Relaxed point defects in Ba4SrHf5O15 (R-3m)

Each is one defect in a periodic cell, named by the atoms that it adds and removes. Nearby atoms may have rearranged, and its site needn't be the most stable one. Unless it was free, the lattice is the bulk crystal's, which may come from another functional.

O in place of one Ba atom (Ba11Hf15O46Sr3, charge -2), loosely relaxed in r2SCAN:
75
Lattice="-8.8381 -5.1027 0 -8.8381 5.1027 0 -2.946 -1.7009 -12.0203" pbc="T T T"
O -16.119 -4.089 -11.97
O -10.218 -4.062 -11.976
O -17.928 -1.716 -11.995
O -16.12 0.655 -12.016
O -13.197 1.011 -11.97
Hf -17.672 -0.022 -10.817
Hf -11.789 0.003 -10.835
Hf -5.872 -0.041 -10.81
O -4.4 -1.056 -9.792
Ba -11.762 -3.364 -9.7
O -16.218 -0.972 -9.656
O -11.676 1.708 -9.652
O -14.591 -3.453 -9.582
O -8.72 -3.41 -9.641
O -10.336 -0.943 -9.642
O -13.286 -0.802 -9.622
O -7.392 -0.802 -9.589
Ba -14.728 1.683 -9.626
Ba -8.83 1.674 -9.609
O -10.339 -5.846 -9.539
Hf -14.698 -1.736 -8.399
Hf -8.846 -1.739 -8.414
Hf -11.771 3.35 -8.385
O -12.301 -4.867 -7.58
O -10.237 2.375 -7.362
O -13.303 2.486 -7.31
O -10.323 -2.679 -7.247
O -16.187 -2.619 -7.213
O -7.373 -2.575 -7.196
O -8.862 -0.08 -7.164
Ba -17.576 -0.011 -7.201
O -14.782 -0.006 -7.217
Ba -11.789 -0.009 -7.173
O -13.241 -2.424 -7.139
Ba -6.036 -0.035 -7.145
O -11.35 -5.523 -6.639
Hf -14.681 1.708 -5.978
Hf -8.91 1.72 -5.98
Hf -11.785 -3.451 -5.94
Ba -14.734 -1.72 -4.799
O -11.802 -1.719 -4.798
Ba -8.837 -1.718 -4.791
O -6.01 -1.716 -4.785
O -10.26 0.746 -4.771
O -16.187 0.818 -4.782
O -13.291 0.766 -4.787
O -7.365 0.865 -4.772
O -4.473 0.904 -4.795
O -8.811 3.415 -4.823
O -10.248 -4.051 -4.651
Hf -8.876 -5.123 -3.593
Hf -11.78 0.024 -3.597
Hf -5.853 -0.037 -3.602
Ba -11.784 -3.421 -2.395
O -16.223 -0.954 -2.397
O -10.357 -0.973 -2.391
O -7.403 -0.763 -2.353
Ba -14.725 1.678 -2.407
Ba -8.837 1.698 -2.414
O -8.673 -3.451 -2.301
O -4.539 -0.938 -2.286
O -13.266 -0.793 -2.327
O -11.666 1.589 -2.252
O -5.792 1.654 -2.326
O -1.438 -0.749 -2.238
Hf -14.733 -1.718 -1.179
Hf -8.834 -1.718 -1.201
Hf -11.791 3.382 -1.234
Sr -11.777 0.002 -0.053
Sr -5.858 -0.034 -0.076
O -10.241 -2.712 -0.014
O -9.065 0.004 -0.008
O -3.197 -0.015 -0.005
O -7.289 2.369 -0.007
Sr -8.888 5.072 -0.004

O in place of one Ba atom (Ba11Hf15O46Sr3, charge -4), loosely relaxed in r2SCAN:
75
Lattice="-8.8381 -5.1027 0 -8.8381 5.1027 0 -2.946 -1.7009 -12.0203" pbc="T T T"
O -5.913 -1.723 -12.005
O -13.288 0.849 -12.001
Sr -11.836 3.37 -11.621
Hf -8.862 -5.118 -10.801
Hf -11.79 0.028 -10.802
Hf -5.871 -0.019 -10.8
Ba -11.786 -3.39 -9.674
Ba -5.912 -3.414 -9.661
O -19.148 -0.854 -9.669
Ba -8.833 1.695 -9.666
O -14.729 -3.394 -9.646
O -8.845 -3.391 -9.638
O -16.195 -0.863 -9.64
O -13.271 -0.859 -9.638
O -10.303 -0.856 -9.649
O -7.38 -0.861 -9.64
O -4.438 -0.854 -9.638
O -11.792 1.685 -9.638
Hf -14.729 -1.705 -8.402
Hf -8.843 -1.7 -8.402
Hf -2.95 -1.697 -7.911
O -11.777 -4.738 -7.543
O -13.566 2.372 -7.519
O -10.002 2.381 -7.527
Ba -8.864 -5.118 -7.169
O -16.106 -2.629 -7.177
O -7.46 -2.616 -7.178
O -13.238 -2.436 -7.183
O -10.332 -2.425 -7.178
O -14.834 -0.048 -7.181
Ba -11.789 0.033 -7.186
O -8.73 -0.038 -7.187
Ba -5.869 -0.02 -7.187
Hf -11.781 -3.448 -6.004
Hf -5.867 -3.387 -6.003
O -2.946 -1.676 -6.045
Hf -8.872 1.724 -6.002
O -10.245 -4.144 -4.82
Ba -14.731 -1.703 -4.819
O -11.785 -1.698 -4.767
Ba -8.844 -1.704 -4.819
O -6.023 -1.708 -4.802
O -13.328 0.74 -4.804
O -10.246 0.741 -4.813
O -16.213 0.842 -4.794
O -7.362 0.847 -4.766
O -4.483 0.963 -4.813
O -8.713 3.403 -4.817
Hf -8.874 -5.124 -3.61
Hf -11.783 0.046 -3.638
Hf -5.849 -0.023 -3.638
Ba -11.767 -3.403 -2.416
O -8.806 -3.372 -2.433
Ba -5.904 -3.409 -2.416
O -13.211 -0.855 -2.352
O -10.337 -0.851 -2.366
O -16.16 -0.837 -2.433
O -7.345 -0.81 -2.352
Ba -8.829 1.714 -2.414
O -5.904 1.676 -2.361
O -4.493 -0.799 -2.269
O -1.407 -0.813 -2.295
O -11.775 1.608 -2.266
Hf -11.773 3.407 -1.256
Hf -14.73 -1.7 -1.211
Hf -8.836 -1.701 -1.212
Sr -5.812 -0.046 -0.076
Sr -11.79 0.083 -0.077
O -10.294 -2.59 -0.017
O -4.426 -2.551 -0.018
O -7.342 -2.516 -0.016
O -14.683 0.004 -0.018
O -8.885 0.024 -0.037
O -4.422 2.504 -0.032
O -7.392 2.589 -0.017

O in place of one Ba atom (Ba11Hf15O46Sr3, charge -3, atomic moments summing to 0.9 μB), relaxed in r2SCAN:
75
Lattice="-8.8381 -5.1027 0 -8.8381 5.1027 0 -2.946 -1.7009 -12.0203" pbc="T T T"
O -13.322 -4.133 -11.999
O -7.429 -4.117 -11.979
O -5.665 -1.748 -11.953
O -13.355 0.663 -12.007
O -10.414 1.058 -11.988
Sr -11.805 3.371 -11.889
Hf -17.692 -0.039 -10.81
Hf -11.79 0.039 -10.81
Hf -5.904 -0.028 -10.818
O -19.155 -1.076 -9.821
O -14.851 -3.388 -9.681
Ba -11.806 -3.352 -9.717
O -11.891 1.724 -9.652
O -8.952 -3.418 -9.629
O -13.236 -0.935 -9.638
O -7.338 -0.942 -9.623
O -16.175 -0.792 -9.58
O -10.279 -0.791 -9.632
Ba -14.723 1.691 -9.609
Ba -8.872 1.694 -9.6
O -4.389 -0.742 -9.546
Hf -14.717 -1.742 -8.415
Hf -8.881 -1.737 -8.401
Hf -2.961 -1.615 -8.249
O -11.108 -4.779 -7.732
O -13.33 2.349 -7.366
O -13.255 -2.701 -7.261
O -10.26 2.502 -7.29
O -16.196 -2.58 -7.205
O -7.383 -2.616 -7.212
O -14.693 -0.091 -7.158
Ba -11.784 -0.025 -7.17
O -8.813 0.008 -7.221
Ba -6.032 -0.015 -7.215
O -10.319 -2.401 -7.132
Ba -17.517 -0.036 -7.127
O -3.572 -0.512 -6.497
Hf -11.779 -3.621 -6.042
Hf -14.656 1.72 -5.978
Hf -8.891 1.71 -5.967
O -10.25 -4.226 -4.803
O -7.364 -4.245 -4.781
Ba -14.702 -1.724 -4.797
O -11.76 -1.724 -4.793
Ba -8.868 -1.74 -4.823
O -5.939 -1.704 -4.802
O -13.312 0.748 -4.763
O -10.277 0.774 -4.783
O -7.378 0.812 -4.791
O -8.706 3.376 -4.767
O -4.478 1.069 -4.637
Hf -17.7 -0.041 -3.583
Hf -11.789 -0.015 -3.617
Hf -5.851 -0.017 -3.613
Ba -11.773 -3.435 -2.438
O -8.912 -3.41 -2.386
O -13.191 -0.994 -2.376
O -7.323 -0.928 -2.376
O -16.137 -0.757 -2.36
Ba -14.723 1.691 -2.412
Ba -8.852 1.689 -2.405
O -10.295 -0.794 -2.342
O -6.069 1.652 -2.309
O -10.201 4.189 -2.271
O -4.455 -0.736 -2.232
O -11.893 1.589 -2.248
Hf -14.727 -1.722 -1.186
Hf -8.83 -1.714 -1.207
Hf -11.787 3.379 -1.226
Sr -5.891 -0.054 -0.069
Sr -11.793 0.035 -0.06
O -7.411 -2.692 -0.028
O -14.434 -0.01 -0.017
O -8.636 0.014 -0.018
O -4.516 2.316 -0.015

O in place of one Sr atom (Ba12Hf15O46Sr2, charge -2), loosely relaxed in r2SCAN:
75
Lattice="-8.8381 -5.1027 0 -8.8381 5.1027 0 -2.946 -1.7009 -12.0203" pbc="T T T"
O -13.305 -4.115 -12.011
O -10.283 -4.084 -11.95
Sr -8.802 -1.731 -12.012
O -10.093 0.665 -11.956
O -13.772 0.49 -11.632
Hf -8.827 -5.088 -10.856
Hf -5.844 -0.009 -10.851
Hf -11.74 0.02 -10.832
O -10.28 -0.876 -9.674
O -16.082 -0.778 -9.701
Ba -8.812 1.724 -9.655
O -14.741 -3.376 -9.634
Ba -11.765 -3.408 -9.642
O -8.782 -3.383 -9.596
O -7.37 -0.816 -9.632
Ba -5.916 -3.323 -9.545
O -13.095 -0.943 -9.495
O -19.043 -0.832 -9.531
O -4.446 -0.798 -9.546
O -11.772 1.64 -9.54
Hf -14.685 -1.678 -8.457
Hf -11.758 3.411 -8.493
Hf -8.836 -1.675 -8.437
O -11.757 -5.092 -7.213
Ba -8.823 -5.088 -7.2
O -13.296 -2.583 -7.159
O -16.217 -2.502 -7.244
O -10.33 -2.502 -7.238
O -7.37 -2.524 -7.188
O -4.422 -2.516 -7.212
O -14.701 0.026 -7.212
Ba -11.771 0.025 -7.217
O -8.832 0.03 -7.226
Ba -5.866 0.028 -7.22
O -10.326 2.556 -7.189
Hf -11.762 -3.395 -6.011
Hf -5.878 -3.383 -5.989
Hf -8.822 1.736 -6.026
O -10.233 -4.193 -4.858
Ba -14.719 -1.68 -4.796
O -11.777 -1.68 -4.802
Ba -8.821 -1.702 -4.796
O -5.899 -1.685 -4.791
Ba -2.921 -1.679 -4.831
O -16.164 0.841 -4.795
O -4.362 0.831 -4.783
O -13.223 0.893 -4.786
O -10.266 0.859 -4.779
O -7.318 0.888 -4.819
O -8.824 3.427 -4.818
Hf -11.762 0.013 -3.57
Hf -5.858 0.009 -3.578
Hf -8.835 -5.092 -3.527
O -1.612 -0.776 -2.572
O -8.791 -3.321 -2.467
Ba -11.759 -3.395 -2.383
Ba -5.892 -3.402 -2.359
O -16.17 -0.906 -2.445
O -4.415 -0.874 -2.401
O -13.225 -0.831 -2.383
O -10.304 -0.849 -2.396
O -7.345 -0.786 -2.364
Ba -8.781 1.668 -2.449
O -5.812 1.704 -2.394
O -11.734 1.688 -2.322
Hf -14.75 -1.693 -1.16
Hf -8.823 -1.717 -1.159
Hf -2.936 -1.657 -1.186
O -9.782 2.987 -0.336
O -4.566 -2.408 -0.08
Sr -11.814 -0.166 -0.061
O -13.173 -2.476 -0.016
O -14.577 0.025 -0.008
O -3.09 0.018 0.001
O -8.912 0.072 -0.05

O in place of one Sr atom (Ba12Hf15O46Sr2, charge -4), loosely relaxed in r2SCAN:
75
Lattice="-8.8381 -5.1027 0 -8.8381 5.1027 0 -2.946 -1.7009 -12.0203" pbc="T T T"
O -17.608 -1.702 -11.979
O -6.052 -1.679 -12.017
O -13.521 0.636 -11.963
O -13.25 -4.075 -11.946
O -9.524 0.307 -11.463
Hf -11.583 0.207 -11.057
Hf -8.889 -5.107 -10.852
Hf -5.902 0.045 -10.873
Ba -11.802 -3.298 -9.675
O -8.792 -3.336 -9.675
Ba -14.681 1.701 -9.687
O -14.75 -3.369 -9.589
O -16.197 -0.804 -9.639
O -13.278 -0.834 -9.635
O -7.383 -0.767 -9.612
O -11.735 1.7 -9.591
O -10.274 -5.828 -9.511
O -4.487 -0.798 -9.548
Ba -8.767 1.771 -9.543
O -10.462 -0.921 -9.449
Hf -8.863 -1.656 -8.476
Hf -2.963 -1.659 -8.515
Hf -14.689 -1.641 -8.464
Ba -11.792 0.039 -7.295
O -11.838 -5.096 -7.18
Ba -8.843 -5.06 -7.193
O -10.26 -2.591 -7.171
O -16.196 -2.517 -7.189
O -13.234 -2.511 -7.224
O -7.352 -2.489 -7.237
O -14.753 0.039 -7.22
O -8.846 0.035 -7.204
Ba -5.898 0.035 -7.242
O -13.246 2.554 -7.229
O -10.315 2.604 -7.218
Hf -11.782 -3.388 -6.006
Hf -5.92 -3.36 -6.029
Hf -8.859 1.745 -6.012
O -7.442 -4.157 -4.864
O -10.34 -4.248 -4.813
Ba -14.756 -1.673 -4.77
O -11.772 -1.678 -4.806
Ba -8.864 -1.692 -4.815
Ba -2.964 -1.672 -4.813
O -5.877 -1.646 -4.835
O -13.316 0.863 -4.81
O -10.36 0.892 -4.837
O -7.394 0.883 -4.794
O -4.446 0.918 -4.767
O -8.86 3.447 -4.823
Hf -11.861 0.004 -3.572
Hf -5.919 0.023 -3.564
Hf -8.858 -5.078 -3.511
O -16.051 -0.734 -2.63
O -8.9 -3.309 -2.47
O -7.401 -0.862 -2.457
O -1.576 -0.858 -2.498
Ba -8.945 1.679 -2.486
O -13.27 -0.832 -2.416
O -10.353 -0.781 -2.359
O -4.486 -0.82 -2.367
Ba -14.752 1.652 -2.362
O -11.866 1.738 -2.438
Ba -11.857 -3.345 -2.345
O -5.981 1.7 -2.325
Hf -8.851 -1.692 -1.171
Hf -11.753 3.409 -1.165
Hf -15.03 -1.767 -1.002
O -8.206 3.177 -0.588
O -13.055 -2.351 -0.081
O -8.721 0.092 -0.078
O -4.498 -2.529 -0.045
O -7.311 -2.41 -0.012
Sr -5.848 -0.164 -0.047
Sr -11.866 -0.009 -0.032

O in place of one Sr atom (Ba12Hf15O46Sr2, charge -3, atomic moments summing to 0.9 μB), relaxed in r2SCAN:
75
Lattice="-8.8381 -5.1027 0 -8.8381 5.1027 0 -2.946 -1.7009 -12.0203" pbc="T T T"
O -13.263 -4.085 -11.957
O -17.559 -1.682 -12.002
O -13.488 0.661 -11.959
O -9.629 0.37 -11.55
Hf -8.886 -5.099 -10.853
Hf -5.903 0.038 -10.875
Hf -11.698 0.122 -10.941
Ba -5.881 -3.381 -9.677
Ba -11.805 -3.346 -9.66
O -8.813 -3.337 -9.67
O -13.269 -0.835 -9.657
O -7.436 -0.749 -9.657
O -14.763 -3.361 -9.61
O -16.195 -0.797 -9.637
O -11.77 1.679 -9.557
Ba -8.799 1.79 -9.554
O -10.279 -5.854 -9.531
O -10.477 -0.918 -9.471
O -4.511 -0.804 -9.542
Hf -8.872 -1.655 -8.474
Hf -2.972 -1.662 -8.505
Hf -14.7 -1.646 -8.465
O -7.349 -2.482 -7.252
Ba -11.796 0.045 -7.255
O -11.833 -5.088 -7.194
Ba -8.852 -5.065 -7.204
O -10.263 -2.58 -7.169
O -16.197 -2.516 -7.201
O -13.237 -2.505 -7.228
O -4.41 -2.535 -7.213
O -14.743 0.042 -7.229
O -8.858 0.039 -7.213
Ba -5.904 0.038 -7.241
O -10.318 2.607 -7.213
Hf -11.784 -3.389 -6.011
Hf -5.916 -3.358 -6.028
Hf -8.861 1.745 -6.014
O -7.439 -4.171 -4.871
O -10.346 -4.261 -4.804
Ba -14.754 -1.67 -4.79
O -11.775 -1.681 -4.801
Ba -8.859 -1.687 -4.813
O -5.89 -1.652 -4.827
Ba -2.964 -1.675 -4.818
O -13.313 0.859 -4.805
O -10.353 0.894 -4.817
O -7.397 0.88 -4.797
O -4.45 0.913 -4.785
O -8.846 3.442 -4.818
Hf -11.85 0.007 -3.574
Hf -5.913 0.025 -3.575
Hf -8.847 -5.079 -3.524
O -16.055 -0.746 -2.595
O -8.891 -3.306 -2.48
Ba -8.913 1.665 -2.464
O -10.364 4.216 -2.469
Ba -11.824 -3.367 -2.363
Ba -5.916 -3.413 -2.382
O -13.28 -0.845 -2.407
O -10.349 -0.781 -2.36
O -7.388 -0.84 -2.428
O -4.463 -0.819 -2.381
O -11.864 1.723 -2.412
O -5.954 1.708 -2.345
Hf -8.854 -1.701 -1.172
Hf -11.758 3.414 -1.165
Hf -14.883 -1.709 -1.09
O -8.085 3.143 -0.464
O -13.078 -2.364 -0.098
Sr -5.859 -0.165 -0.068
O -8.752 0.077 -0.055
O -4.494 -2.501 -0.036
O -7.31 -2.41 -0.014
Sr -11.843 -0.006 -0.02
O -3.108 0.03 -0.007

O in place of one Hf atom (Ba12Hf14O46Sr3, charge -2), loosely relaxed in r2SCAN:
75
Lattice="-8.8381 -5.1027 0 -8.8381 5.1027 0 -2.946 -1.7009 -12.0203" pbc="T T T"
O -13.274 -4.208 -11.999
Sr -14.768 -1.631 -11.996
Sr -8.906 -1.596 -12.014
O -16.155 0.763 -12.015
O -17.448 -1.759 -11.907
O -11.656 -1.758 -11.93
O -5.741 -1.771 -11.904
Hf -11.815 0.028 -10.855
Hf -8.815 -5.07 -10.837
Hf -5.899 -0.013 -10.843
O -8.96 -3.248 -9.856
O -14.837 -3.284 -9.751
O -11.833 1.835 -9.838
O -10.279 -5.917 -9.721
O -7.411 -0.793 -9.694
Ba -11.772 -3.394 -9.622
O -13.282 -0.832 -9.623
O -10.362 -0.703 -9.605
O -4.398 -0.685 -9.606
Ba -8.852 1.724 -9.63
O -16.185 -0.68 -9.463
Ba -5.864 -3.362 -9.415
Hf -8.863 -1.678 -8.472
Hf -2.902 -1.645 -8.461
Hf -14.724 -1.788 -8.45
O -7.51 -2.564 -7.399
O -4.26 -2.456 -7.361
O -13.278 -2.641 -7.261
Ba -11.706 0.06 -7.268
O -10.235 2.544 -7.293
O -11.675 -5.065 -7.232
O -16.18 -2.469 -7.167
O -10.357 -2.505 -7.239
O -14.382 -0.005 -7.159
O -8.797 0.031 -7.231
Ba -8.709 -5.004 -7.089
Ba -5.883 -0.315 -7.08
Hf -11.787 -3.407 -6.009
Hf -8.829 1.697 -6.009
O -14.433 0.683 -5.822
O -13.137 0.751 -5.099
Ba -8.605 -1.842 -4.922
Ba -3.11 -1.767 -4.947
O -10.408 -4.317 -4.783
Ba -14.773 -1.739 -4.782
O -11.735 -1.726 -4.759
O -10.331 0.842 -4.821
O -7.38 0.862 -4.803
O -4.434 0.901 -4.776
O -8.867 3.348 -4.725
O -7.592 -4.27 -4.626
O -5.828 -1.584 -4.609
Hf -11.719 -0.049 -3.568
Hf -8.934 -5.122 -3.549
Hf -5.907 0.035 -3.545
Ba -5.958 -3.395 -2.588
O -11.941 1.772 -2.56
O -13.311 -0.785 -2.454
Ba -11.812 -3.412 -2.397
O -9.024 -3.349 -2.379
Ba -8.849 1.722 -2.397
O -5.988 1.835 -2.434
O -7.42 -0.778 -2.344
O -1.534 -0.85 -2.282
O -16.307 -0.736 -2.184
O -10.399 -0.718 -2.241
O -4.511 -0.678 -2.153
Hf -14.748 -1.654 -1.176
Hf -8.833 -1.707 -1.171
Hf -3 -1.711 -1.174
O -7.371 -2.717 -0.124
O -10.37 2.326 -0.124
O -4.423 2.43 -0.103
Sr -8.894 -5.027 -0.013
O -7.347 2.522 -0.005

O in place of one Hf atom (Ba12Hf14O46Sr3, charge -4), loosely relaxed in r2SCAN:
75
Lattice="-8.8381 -5.1027 0 -8.8381 5.1027 0 -2.946 -1.7009 -12.0203" pbc="T T T"
O -13.1 -4.423 -11.983
O -16.103 -4.069 -11.972
O -17.967 -1.766 -11.974
O -11.912 -1.745 -11.968
O -10.11 0.582 -11.977
O -6.022 -1.559 -11.904
O -16.153 0.477 -11.877
O -13.016 0.868 -11.948
Sr -8.658 -1.698 -11.803
Hf -17.701 -0.045 -10.853
Hf -11.71 -0.032 -10.813
Hf -5.858 0.059 -10.821
Ba -14.724 1.672 -9.914
Ba -11.76 -3.42 -9.624
O -8.714 -3.39 -9.626
O -10.304 -0.984 -9.566
O -4.44 -0.936 -9.582
O -13.28 -0.798 -9.627
O -7.416 -0.754 -9.608
O -11.637 1.668 -9.581
Ba -8.806 1.714 -9.613
O -10.345 -5.86 -9.519
O -14.608 -3.418 -9.508
O -16.296 -0.973 -9.521
Hf -14.706 -1.682 -8.439
Hf -8.789 -1.727 -8.392
Hf -11.769 3.382 -8.426
O -11.811 -5.125 -7.203
O -16.127 -2.598 -7.177
O -10.235 -2.629 -7.206
O -13.162 -2.475 -7.23
O -7.286 -2.496 -7.195
Ba -17.641 -0.019 -7.212
O -14.733 0.006 -7.22
Ba -11.755 -0.026 -7.203
O -8.849 -0.012 -7.209
Ba -5.852 -0.003 -7.188
O -13.169 2.509 -7.162
O -10.244 2.571 -7.206
Hf -11.776 -3.443 -5.992
Hf -14.675 1.694 -6.007
Hf -8.797 1.685 -6.002
O -16.144 0.852 -4.854
O -4.485 0.902 -4.905
O -10.273 -4.273 -4.82
O -11.722 -1.767 -4.815
Ba -14.699 -1.729 -4.792
Ba -8.809 -1.717 -4.783
O -13.229 0.759 -4.845
O -10.263 0.787 -4.823
O -7.333 0.841 -4.848
O -8.787 3.387 -4.821
O -5.857 -1.736 -4.74
Ba -11.686 3.327 -4.66
Hf -11.76 -0.063 -3.575
Hf -17.609 0.014 -3.582
Hf -5.935 0.011 -3.549
O -4.099 -0.608 -2.75
O -7.653 -0.674 -2.535
O -11.719 1.552 -2.498
O -8.692 -3.375 -2.404
O -16.144 -0.922 -2.427
O -13.275 -0.841 -2.372
O -1.275 -0.734 -2.418
O -5.806 1.721 -2.412
Ba -11.727 -3.467 -2.292
O -10.404 -0.968 -2.306
Ba -14.581 1.628 -2.323
Ba -8.979 1.809 -2.334
O -5.205 -1.008 -1.888
Hf -14.712 -1.719 -1.158
Hf -8.787 -1.682 -1.188
Sr -0.477 -0.183 -0.179
Sr -11.615 0.425 -0.226
O -7.216 -2.33 -0.007

O in place of one Hf atom (Ba12Hf14O46Sr3, charge -6), relaxed in r2SCAN:
75
Lattice="-8.8381 -5.1027 0 -8.8381 5.1027 0 -2.946 -1.7009 -12.0203" pbc="T T T"
O -13.171 -4.189 -11.992
O -17.359 -1.798 -11.977
O -11.677 -1.698 -12.006
O -10.497 -4.666 -11.907
O -5.656 -1.608 -11.872
O -16.248 0.754 -11.899
O -13.134 0.754 -11.882
O -10.324 1.063 -11.949
Hf -17.691 -0.082 -10.859
Hf -5.746 0.071 -10.861
Hf -11.672 -0.015 -10.827
Ba -14.634 1.678 -9.822
Ba -11.712 -3.417 -9.718
O -8.867 -3.428 -9.653
O -13.149 -0.944 -9.617
O -7.256 -0.911 -9.618
O -16.112 -0.81 -9.577
O -10.192 -0.791 -9.575
O -4.275 -0.782 -9.584
Ba -8.744 1.669 -9.616
O -14.748 -3.408 -9.548
O -18.98 -1.03 -9.482
O -11.795 1.642 -9.501
Hf -8.755 -1.729 -8.485
Hf -14.675 -1.684 -8.44
Hf -11.719 3.372 -8.384
O -10.277 -2.534 -7.287
O -14.578 0.024 -7.25
O -11.662 -5.101 -7.25
O -13.225 -2.58 -7.227
O -7.321 -2.595 -7.227
O -16.211 -2.462 -7.233
Ba -17.619 -0.028 -7.222
Ba -11.709 -0.021 -7.193
O -8.744 -0.007 -7.239
Ba -5.832 -0.007 -7.158
O -10.291 2.488 -7.156
O -4.391 -2.455 -7.148
Hf -11.763 -3.458 -6.02
Hf -14.643 1.688 -5.994
Hf -8.785 1.685 -5.959
Ba -8.838 -1.767 -4.958
O -7.176 0.923 -5.007
O -10.208 -4.252 -4.881
O -11.698 -1.738 -4.885
O -16.107 0.749 -4.931
O -4.369 0.865 -4.891
Ba -14.672 -1.798 -4.783
O -13.194 0.817 -4.843
O -10.247 0.771 -4.821
O -8.774 3.378 -4.765
O -5.973 -1.759 -4.711
Ba -2.974 -1.645 -4.434
Hf -11.705 -0.105 -3.552
Hf -17.56 0.064 -3.592
Hf -6.162 -0.099 -3.358
O -8.209 -0.36 -2.996
O -8.713 -3.261 -2.559
O -4.382 -0.562 -2.559
O -13.298 -0.998 -2.522
O -11.785 1.526 -2.458
Ba -11.711 -3.545 -2.366
O -1.267 -0.657 -2.424
O -6.09 1.722 -2.398
O -16.118 -0.731 -2.332
Ba -14.469 1.655 -2.307
Ba -9.051 1.938 -2.269
O -10.52 -0.962 -2.186
O -6.611 -1.26 -1.619
Hf -8.629 -1.579 -1.331
Hf -14.68 -1.744 -1.177
Sr -5.116 -0.279 -0.135
Sr -0.252 -0.091 -0.148
Sr -11.687 0.463 -0.149
O -4.42 2.37 -0.038

O in place of one Hf atom (Ba12Hf14O46Sr3, charge -1, atomic moments summing to 0.9 μB), loosely relaxed in r2SCAN:
75
Lattice="-8.8381 -5.1027 0 -8.8381 5.1027 0 -2.946 -1.7009 -12.0203" pbc="T T T"
Sr -11.814 -6.747 -12.015
O -13.258 -4.252 -12.019
Sr -8.894 -1.612 -12.018
O -16.153 0.77 -12.018
O -17.473 -1.757 -11.904
O -11.714 -1.764 -11.922
O -5.751 -1.778 -11.917
Hf -5.891 -0.034 -10.855
Hf -8.805 -5.074 -10.834
Hf -11.817 0.027 -10.846
O -14.807 -3.289 -9.763
O -8.944 -3.263 -9.839
O -11.815 1.838 -9.838
O -10.287 -5.904 -9.706
O -7.417 -0.788 -9.701
Ba -11.767 -3.396 -9.617
O -13.306 -0.772 -9.566
O -10.388 -0.729 -9.594
O -4.413 -0.712 -9.594
Ba -8.869 1.699 -9.626
Ba -5.875 -3.351 -9.466
O -16.184 -0.688 -9.454
Hf -14.732 -1.825 -8.487
Hf -8.862 -1.682 -8.472
Hf -2.9 -1.654 -8.461
O -7.494 -2.566 -7.395
Ba -11.717 0.023 -7.256
O -13.075 2.571 -7.348
O -10.23 2.566 -7.293
O -11.728 -5.067 -7.223
O -13.276 -2.557 -7.241
O -16.169 -2.484 -7.167
O -10.349 -2.522 -7.24
O -8.816 0.025 -7.228
Ba -8.748 -5.028 -7.104
Ba -5.875 -0.322 -7.085
O -14.545 0.061 -6.948
Hf -11.789 -3.395 -6.008
O -14.377 1.069 -6.001
Hf -8.836 1.695 -6.009
O -13.396 0.722 -5.071
Ba -8.572 -1.879 -4.929
Ba -3.065 -1.743 -4.914
O -10.389 0.853 -4.854
O -10.365 -4.278 -4.8
Ba -14.79 -1.75 -4.769
O -11.773 -1.687 -4.78
O -7.398 0.84 -4.795
O -4.423 0.893 -4.778
O -16.307 0.702 -4.667
O -8.888 3.34 -4.727
O -5.819 -1.602 -4.619
Hf -8.905 -5.119 -3.557
Hf -11.68 -0.06 -3.532
Hf -5.9 0.026 -3.547
O -11.937 1.762 -2.563
Ba -5.946 -3.389 -2.543
O -13.303 -0.776 -2.453
Ba -11.797 -3.419 -2.402
O -8.962 -3.341 -2.424
Ba -8.83 1.724 -2.393
O -5.965 1.827 -2.427
O -7.399 -0.771 -2.319
O -1.531 -0.847 -2.327
O -10.374 -0.731 -2.259
O -16.309 -0.758 -2.183
O -4.492 -0.689 -2.175
Hf -14.74 -1.663 -1.172
Hf -8.813 -1.719 -1.165
Hf -2.986 -1.713 -1.187
O -7.365 -2.705 -0.106
O -10.363 2.347 -0.12
O -4.403 2.451 -0.1
Sr -11.82 0.062 -0.002
O -7.338 2.501 0

O in place of one Hf atom (Ba12Hf14O46Sr3, charge -3, atomic moments summing to 0.9 μB), loosely relaxed in r2SCAN:
75
Lattice="-8.8381 -5.1027 0 -8.8381 5.1027 0 -2.946 -1.7009 -12.0203" pbc="T T T"
O -13.106 -4.411 -11.998
O -16.109 -4.057 -11.964
O -10.179 -4.029 -12.011
O -17.916 -1.751 -11.996
O -11.922 -1.738 -11.978
O -10.123 0.602 -11.979
O -6.027 -1.547 -11.912
O -16.195 0.588 -11.931
O -13.046 0.859 -11.933
Sr -8.685 -1.673 -11.774
Hf -17.713 -0.034 -10.861
Hf -11.718 -0.026 -10.812
Hf -5.86 0.062 -10.828
Ba -14.729 1.691 -9.897
Ba -11.763 -3.413 -9.63
O -8.722 -3.397 -9.605
O -10.274 -0.973 -9.595
O -16.223 -0.944 -9.621
O -4.414 -0.926 -9.61
O -13.235 -0.813 -9.581
O -7.398 -0.761 -9.592
O -11.639 1.673 -9.583
Ba -8.806 1.724 -9.62
O -10.309 -5.875 -9.524
O -14.599 -3.414 -9.51
Hf -14.703 -1.683 -8.446
Hf -8.792 -1.72 -8.39
Hf -11.772 3.386 -8.44
O -11.811 -5.118 -7.213
O -16.168 -2.573 -7.211
O -10.271 -2.602 -7.217
O -13.211 -2.507 -7.183
O -7.311 -2.498 -7.16
Ba -17.639 -0.013 -7.22
O -14.748 0.013 -7.227
Ba -11.757 -0.021 -7.208
O -8.845 -0.008 -7.203
Ba -5.848 -0.005 -7.23
O -13.202 2.531 -7.191
O -10.274 2.565 -7.187
Hf -11.764 -3.444 -5.994
Hf -14.675 1.693 -6.016
Hf -8.819 1.698 -6.023
O -10.238 -4.26 -4.853
O -13.211 0.769 -4.868
O -7.299 0.854 -4.858
O -11.728 -1.777 -4.807
Ba -14.694 -1.711 -4.804
Ba -8.831 -1.733 -4.789
O -16.119 0.839 -4.822
O -10.242 0.787 -4.81
O -4.429 0.835 -4.824
O -8.782 3.379 -4.819
O -5.833 -1.735 -4.708
Ba -11.698 3.334 -4.688
Hf -11.762 -0.055 -3.585
Hf -17.623 0.002 -3.591
Hf -5.971 0.031 -3.602
O -4.065 -0.675 -2.615
O -7.545 -0.704 -2.501
O -1.337 -0.72 -2.456
O -11.743 1.543 -2.492
O -8.697 -3.386 -2.395
O -16.178 -0.949 -2.409
O -13.285 -0.864 -2.401
Ba -14.647 1.578 -2.355
O -5.781 1.654 -2.37
Ba -11.73 -3.433 -2.31
O -10.361 -0.95 -2.333
Ba -9.006 1.812 -2.312
O -5.082 -1.113 -1.795
Hf -14.718 -1.732 -1.158
Hf -8.798 -1.69 -1.17
Sr -0.496 -0.191 -0.189
Sr -11.67 0.449 -0.206
